Computed properties of YIrAl4Si2 (P4/mmm)

This crystal was derived from CaIrAl4Si2 (P4/mmm; itself a constructed crystal) by replacing Ca by Y.

Method
The geometry is from r2SCAN (500 eV cutoff) under symmetry constraints. Values from the hybrid HSE06, PBEsol and the hybrid HISS+SOC follow a separate relaxation.

Computing times, on virtual CPUs of a shared Intel Xeon server
Method | k-points | One run
r2SCAN | 8×8×4 | 61 s on 1 CPU
PBEsol | 8×8×4 | 42 s on 1 CPU
r2SCAN+SOC | 8×8×4 | 1.8 min on 1 CPU
HSE06 | 7×7×3 | 68 s on 2 CPUs
HISS+SOC | 7×7×3 | 4.1 min on 8 CPUs
One run is the wall time to compute the 8-atom cell from scratch, at fixed geometry with those k-points, plus any analysis of its bands, orbitals and charges, which differs between methods.

HSE06 tends to make a metal's bands too wide and its moments too large, so a GGA is often nearer to measurement. HISS+SOC tends to make a metal's bands too wide and its moments too large, so a GGA is often nearer to measurement. HISS is a doubly range-separated hybrid on PBE, with exact exchange only at middle range. The density of states is a broadened average over interpolated bands, and can be 20% or more from the value at the Fermi level itself.

Structure
The crystal is tetragonal (P4/mmm). Its primitive cell in POSCAR format:
YIrAl4Si2
1.0
4.1737 0 0
0 4.1737 0
0 0 8.1135
Al Si Y Ir
4 2 1 1
Direct
0 0.5 0.3324
0 0.5 0.6676
0.5 0 0.3324
0.5 0 0.6676
0.5 0.5 0.1415
0.5 0.5 0.8585
0 0 0
0 0 0.5

Properties
Property | r2SCAN | HSE06 | PBEsol | HISS+SOC
Formation energy (eV/atom) | −0.615 | −0.650 | −0.566 | n/a
Volume per atom (Å³) | 17.67 | 17.63 | 17.49 | 17.50
Bulk modulus (GPa) | n/a | 112 | 111 | n/a
Density of states at E_F (states/eV per atom) | 0.27 | 0.20 | 0.31 | 0.17
Highest phonon at Γ (cm⁻¹) | n/a | 474 | 475 | n/a

It has no band gap in r2SCAN. It has none in HSE06 or HISS+SOC either.

Stability
At 0 K, PBEsol finds no imaginary vibration at the zone centre, though the machine-learned potential PET-OMAD-S finds a vibration that is very soft or unstable.